Relaxed structures from a DFT study of Mo(C6H6)2 adsorbed on Co(0001), with a full layer of H in fcc hollows

They can include metastable forms and reference structures, such as a clean host or a free molecule. Learned potentials proposed many of the starting structures, and made any amorphous part.

A slab (C12Co64H28Mo, net moment 116 μB), relaxed in r2SCAN+rVV10 with the first 32 atoms held:
105
Lattice="9.8533 0 0 -4.9267 8.5332 0 0 0 28" pbc="T T F"
Co 0 1.422 5
Co 2.463 1.422 5
Co 4.927 1.422 5
Co 7.39 1.422 5
Co -1.232 3.555 5
Co 1.232 3.555 5
Co 3.695 3.555 5
Co 6.158 3.555 5
Co -2.463 5.689 5
Co 0 5.689 5
Co 2.463 5.689 5
Co 4.927 5.689 5
Co -3.695 7.822 5
Co -1.232 7.822 5
Co 1.232 7.822 5
Co 3.695 7.822 5
Co 1.232 0.711 7.001
Co 3.695 0.711 7.001
Co 6.158 0.711 7.001
Co 8.622 0.711 7.001
Co 0 2.844 7.001
Co 2.463 2.844 7.001
Co 4.927 2.844 7.001
Co 7.39 2.844 7.001
Co -1.232 4.978 7.001
Co 1.232 4.978 7.001
Co 3.695 4.978 7.001
Co 6.158 4.978 7.001
Co -2.463 7.111 7.001
Co 0 7.111 7.001
Co 2.463 7.111 7.001
Co 4.927 7.111 7.001
Co -0.029 1.44 9.055
Co 2.434 1.439 9.052
Co 4.899 1.439 9.051
Co 7.362 1.438 9.053
Co -1.26 3.572 9.055
Co 1.203 3.572 9.055
Co 3.666 3.573 9.054
Co 6.13 3.572 9.053
Co -2.491 5.704 9.054
Co -0.028 5.705 9.056
Co 2.435 5.705 9.058
Co 4.898 5.705 9.056
Co -3.724 7.838 9.053
Co -1.26 7.838 9.052
Co 1.204 7.837 9.055
Co 3.666 7.838 9.056
Co 1.199 0.728 11.028
Co 3.675 0.73 11.027
Co 6.131 0.722 11.029
Co 8.597 0.728 11.04
Co -0.029 2.861 11.038
Co 2.438 2.861 11.037
Co 4.896 2.861 11.029
Co 7.368 2.862 11.034
Co -1.259 4.991 11.039
Co 1.206 4.994 11.042
Co 3.667 4.994 11.04
Co 6.134 4.994 11.04
Co -2.491 7.121 11.028
Co -0.025 7.127 11.039
Co 2.437 7.125 11.04
Co 4.901 7.127 11.042
H 2.442 0.015 11.931
H 6.135 2.147 11.941
H 4.9 0.014 11.965
H 7.368 0.015 11.961
H 9.833 0.015 11.971
H 1.208 2.149 11.957
H 3.67 2.143 11.963
H 8.597 2.147 11.971
H -0.024 4.28 11.968
H 2.441 4.278 11.972
H 4.905 4.281 11.961
H 7.366 4.279 11.971
H -1.253 6.413 11.96
H 1.207 6.415 11.972
H 3.672 6.413 11.97
H 6.138 6.415 11.97
H 1.857 1.13 13.931
H 4.921 2.888 13.93
H 6.155 0.725 13.953
H -1.834 7.501 13.962
C 2.099 0.663 14.878
C 5.904 1.211 14.889
C 5.202 2.44 14.876
C -2.125 7.967 14.896
C 6.249 0.604 16.121
Mo 3.997 0.95 16.119
C 1.744 1.296 16.095
H 1.225 2.246 16.075
C 4.843 3.066 16.095
H 4.289 3.996 16.079
H -1.221 6.438 16.14
C -1.776 7.368 16.131
H 1.842 8.187 16.127
C 2.092 0.698 17.333
C 5.891 1.228 17.344
C 5.187 2.46 17.33
C -2.13 7.999 17.351
H 6.137 0.756 18.287
H 1.838 1.19 18.263
H 4.897 2.928 18.263
H -1.848 7.551 18.295

A slab (C12Co64H28Mo, net moment 116 μB), relaxed in r2SCAN+rVV10 with the first 32 atoms held:
105
Lattice="9.8533 0 0 -4.9267 8.5332 0 0 0 28" pbc="T T F"
Co 0 1.422 5
Co 2.463 1.422 5
Co 4.927 1.422 5
Co 7.39 1.422 5
Co -1.232 3.555 5
Co 1.232 3.555 5
Co 3.695 3.555 5
Co 6.158 3.555 5
Co -2.463 5.689 5
Co 0 5.689 5
Co 2.463 5.689 5
Co 4.927 5.689 5
Co -3.695 7.822 5
Co -1.232 7.822 5
Co 1.232 7.822 5
Co 3.695 7.822 5
Co 1.232 0.711 7.001
Co 3.695 0.711 7.001
Co 6.158 0.711 7.001
Co 8.622 0.711 7.001
Co 0 2.844 7.001
Co 2.463 2.844 7.001
Co 4.927 2.844 7.001
Co 7.39 2.844 7.001
Co -1.232 4.978 7.001
Co 1.232 4.978 7.001
Co 3.695 4.978 7.001
Co 6.158 4.978 7.001
Co -2.463 7.111 7.001
Co 0 7.111 7.001
Co 2.463 7.111 7.001
Co 4.927 7.111 7.001
Co -0.026 1.437 9.055
Co 2.437 1.436 9.053
Co 4.902 1.436 9.052
Co 7.365 1.437 9.056
Co -1.257 3.572 9.055
Co 1.205 3.571 9.051
Co 3.669 3.572 9.05
Co 6.135 3.572 9.053
Co -2.489 5.705 9.056
Co -0.027 5.705 9.054
Co 2.438 5.706 9.052
Co 4.902 5.705 9.054
Co -3.721 7.837 9.057
Co -1.258 7.837 9.055
Co 1.206 7.837 9.056
Co 3.67 7.838 9.057
Co 1.209 0.724 11.038
Co 3.671 0.725 11.036
Co 6.135 0.721 11.035
Co 8.596 0.728 11.043
Co -0.026 2.857 11.035
Co 2.439 2.858 11.026
Co 4.902 2.861 11.023
Co 7.371 2.861 11.038
Co -1.26 4.994 11.037
Co 1.207 4.995 11.027
Co 3.67 4.995 11.03
Co 6.137 4.994 11.038
Co -2.487 7.127 11.042
Co -0.025 7.125 11.039
Co 2.44 7.127 11.041
Co 4.902 7.124 11.04
H 6.139 2.144 11.948
H 3.675 2.151 11.948
H 2.443 4.274 11.947
H 2.445 0.016 11.971
H 4.904 0.014 11.966
H 7.369 0.012 11.972
H 9.834 0.012 11.967
H 1.212 2.145 11.959
H 8.604 2.149 11.975
H -0.021 4.282 11.951
H 4.904 4.284 11.95
H 7.366 4.279 11.973
H -1.252 6.412 11.969
H 1.21 6.412 11.963
H 3.672 6.411 11.969
H 6.138 6.412 11.969
H 5.14 3.127 13.872
H 0.963 3.421 13.93
H 2.447 5.42 14.002
H 3.656 1.134 14.054
C 4.882 2.737 14.849
C 1.249 3.842 14.885
C 2.095 4.978 14.926
C 4.037 1.605 14.953
H 5.986 4.257 15.931
C 5.359 3.379 16.018
H 0.182 2.359 16.051
C 0.81 3.24 16.09
Mo 3.086 3.311 16.136
C 3.669 1.111 16.229
C 2.502 5.513 16.173
H 3.166 6.368 16.2
H 3.007 0.258 16.306
C 4.991 2.886 17.297
C 1.216 3.775 17.339
C 4.146 1.751 17.401
C 2.063 4.913 17.38
H 5.339 3.387 18.192
H 0.897 3.304 18.261
H 2.389 5.31 18.334
H 3.849 1.386 18.377

A slab (C12Co64H28Mo, net moment 98.8 μB), relaxed in rev-vdW-DF2 with the first 32 atoms held:
105
Lattice="9.8918 0 0 -4.9459 8.5665 0 0 0 28.1092" pbc="T T F"
Co 0 1.428 5.019
Co 2.473 1.428 5.019
Co 4.946 1.428 5.019
Co 7.419 1.428 5.019
Co -1.237 3.569 5.019
Co 1.237 3.569 5.019
Co 3.709 3.569 5.019
Co 6.182 3.569 5.019
Co -2.473 5.711 5.019
Co 0 5.711 5.019
Co 2.473 5.711 5.019
Co 4.946 5.711 5.019
Co -3.709 7.853 5.019
Co -1.237 7.853 5.019
Co 1.237 7.853 5.019
Co 3.709 7.853 5.019
Co 1.237 0.714 7.028
Co 3.709 0.714 7.028
Co 6.182 0.714 7.028
Co 8.656 0.714 7.028
Co 0 2.855 7.028
Co 2.473 2.855 7.028
Co 4.946 2.855 7.028
Co 7.419 2.855 7.028
Co -1.237 4.997 7.028
Co 1.237 4.997 7.028
Co 3.709 4.997 7.028
Co 6.182 4.997 7.028
Co -2.473 7.139 7.028
Co 0 7.139 7.028
Co 2.473 7.139 7.028
Co 4.946 7.139 7.028
Co -0.002 1.429 9.047
Co 2.471 1.429 9.045
Co 4.946 1.429 9.043
Co 7.419 1.428 9.046
Co -1.237 3.57 9.048
Co 1.235 3.57 9.049
Co 3.708 3.571 9.047
Co 6.182 3.571 9.047
Co -2.474 5.71 9.047
Co -0.001 5.711 9.048
Co 4.945 5.712 9.05
Co -3.711 7.853 9.046
Co -1.237 7.852 9.044
Co 1.236 7.852 9.046
Co 3.708 7.853 9.049
Co 2.472 5.711 9.05
Co 1.232 0.716 11.024
Co 3.71 0.717 11.019
Co 6.181 0.713 11.022
Co 8.655 0.716 11.031
Co -0.003 2.857 11.032
Co 2.471 2.857 11.03
Co 4.943 2.858 11.025
Co 7.42 2.858 11.027
Co -1.238 4.996 11.031
Co 1.234 4.998 11.034
Co 3.707 4.998 11.033
Co 6.181 4.998 11.031
Co -2.475 7.137 11.022
Co 0 7.138 11.027
Co 2.471 7.139 11.032
Co 4.944 7.14 11.032
H 2.47 0.004 11.929
H 4.936 0.003 11.943
H 7.414 0.004 11.949
H 3.705 2.14 11.949
H 6.178 2.144 11.938
H -1.239 6.426 11.946
H -0.002 0.004 11.955
H 1.232 2.144 11.951
H 8.649 2.144 11.957
H -0.006 4.285 11.957
H 2.469 4.284 11.958
H 4.942 4.284 11.953
H 7.414 4.284 11.957
H -3.711 6.429 11.954
H 1.23 6.43 11.958
H 3.705 6.428 11.957
H 6.122 0.62 13.89
H -1.881 7.416 13.909
H 1.823 1.022 14.015
H 4.878 2.79 14.014
C 2.095 0.508 14.94
C 5.898 1.06 14.863
C 5.192 2.291 14.934
C -2.146 7.842 14.879
H -1.202 6.245 16.024
H 1.861 8 15.993
C 6.283 0.388 16.055
Mo 4.029 0.735 16.142
C -1.76 7.181 16.077
C 1.776 1.083 16.2
H 1.253 2.04 16.243
C 4.87 2.854 16.2
H 4.311 3.79 16.251
C 5.961 0.949 17.323
C -2.078 7.755 17.34
C 2.161 0.424 17.401
C 5.254 2.183 17.395
H 6.24 0.426 18.239
H -1.766 7.259 18.261
H 1.933 0.874 18.369
H 4.991 2.605 18.367

A slab (C12Co64H28Mo, net moment 100.7 μB), relaxed in vdW-DF2 with the first 32 atoms held:
105
Lattice="10.2031 0 0 -5.1016 8.8362 0 0 0 28.994" pbc="T T F"
Co 0 1.472 5.178
Co 2.55 1.472 5.178
Co 5.102 1.472 5.178
Co 7.652 1.472 5.178
Co -1.276 3.681 5.178
Co 1.276 3.681 5.178
Co 3.826 3.681 5.178
Co 6.377 3.681 5.178
Co -2.55 5.891 5.178
Co 0 5.891 5.178
Co 2.55 5.891 5.178
Co 5.102 5.891 5.178
Co -3.826 8.1 5.178
Co -1.276 8.1 5.178
Co 1.276 8.1 5.178
Co 3.826 8.1 5.178
Co 1.276 0.736 7.25
Co 3.826 0.736 7.25
Co 6.377 0.736 7.25
Co 8.928 0.736 7.25
Co 0 2.945 7.25
Co 2.55 2.945 7.25
Co 5.102 2.945 7.25
Co 7.652 2.945 7.25
Co -1.276 5.155 7.25
Co 1.276 5.155 7.25
Co 3.826 5.155 7.25
Co 6.377 5.155 7.25
Co -2.55 7.363 7.25
Co 0 7.363 7.25
Co 2.55 7.363 7.25
Co 5.102 7.363 7.25
Co -0.004 1.475 9.332
Co 2.548 1.476 9.329
Co 5.1 1.475 9.327
Co 7.651 1.475 9.331
Co -1.277 3.684 9.334
Co 1.272 3.684 9.334
Co 3.822 3.685 9.331
Co 6.375 3.684 9.331
Co -2.553 5.89 9.332
Co -0.002 5.891 9.334
Co 2.548 5.892 9.336
Co 5.099 5.892 9.335
Co -3.83 8.101 9.331
Co -1.277 8.1 9.329
Co 1.274 8.1 9.332
Co 3.823 8.101 9.335
Co 1.268 0.741 11.371
Co 3.825 0.741 11.366
Co 6.374 0.737 11.369
Co 8.925 0.74 11.382
Co -0.005 2.948 11.384
Co 2.547 2.95 11.38
Co 7.651 2.95 11.377
Co 5.096 2.95 11.369
Co -1.28 5.156 11.383
Co 1.271 5.157 11.385
Co 3.822 5.157 11.384
Co 6.374 5.157 11.382
Co -2.555 7.362 11.369
Co -0.003 7.365 11.379
Co 2.547 7.366 11.384
Co 5.097 7.366 11.382
H 2.545 0.006 12.247
H -0.004 0.006 12.276
H 5.092 0.007 12.266
H 7.642 0.008 12.274
H 1.27 2.212 12.274
H 3.82 2.211 12.267
H 6.368 2.213 12.256
H 8.919 2.214 12.279
H -0.009 4.422 12.279
H 2.544 4.42 12.28
H 5.095 4.42 12.274
H 7.644 4.421 12.278
H -3.831 6.634 12.275
H -1.283 6.634 12.272
H 1.266 6.634 12.28
H 3.819 6.632 12.279
H 6.255 0.727 14.379
H 1.765 0.986 14.423
H 4.972 2.875 14.402
H -2.053 7.674 14.375
C 5.996 1.19 15.321
C 5.266 2.412 15.335
C -2.33 8.115 15.322
C 2.042 0.502 15.35
C 6.368 0.568 16.547
H -1.385 6.561 16.515
C -1.948 7.485 16.541
H 1.813 8.47 16.532
Mo 4.03 0.832 16.576
C 1.692 1.095 16.597
H 1.146 2.029 16.615
C 4.907 3.015 16.574
H 4.345 3.94 16.58
C 2.074 0.466 17.819
C 6.01 1.17 17.79
C 5.279 2.395 17.803
C -2.296 8.077 17.791
H 6.286 0.694 18.722
H 5.001 2.848 18.745
H -1.999 7.603 18.717
H 1.816 0.92 18.766
